Relaxed crystal structures

Nb2CN (P63/mmc), relaxed in PBEsol:
{"group": "P6_3/mmc", "cell": {"a": 3.025, "c": 21.881}, "sites": [["Nb", "2a", 0, 0, 0], ["Nb", "4f", "1/3", "2/3", 0.1196], ["Nb", "2c", "1/3", "2/3", 0.25], ["C", "4f", "1/3", "2/3", 0.5604], ["N", "4f", "1/3", "2/3", 0.6875]]}
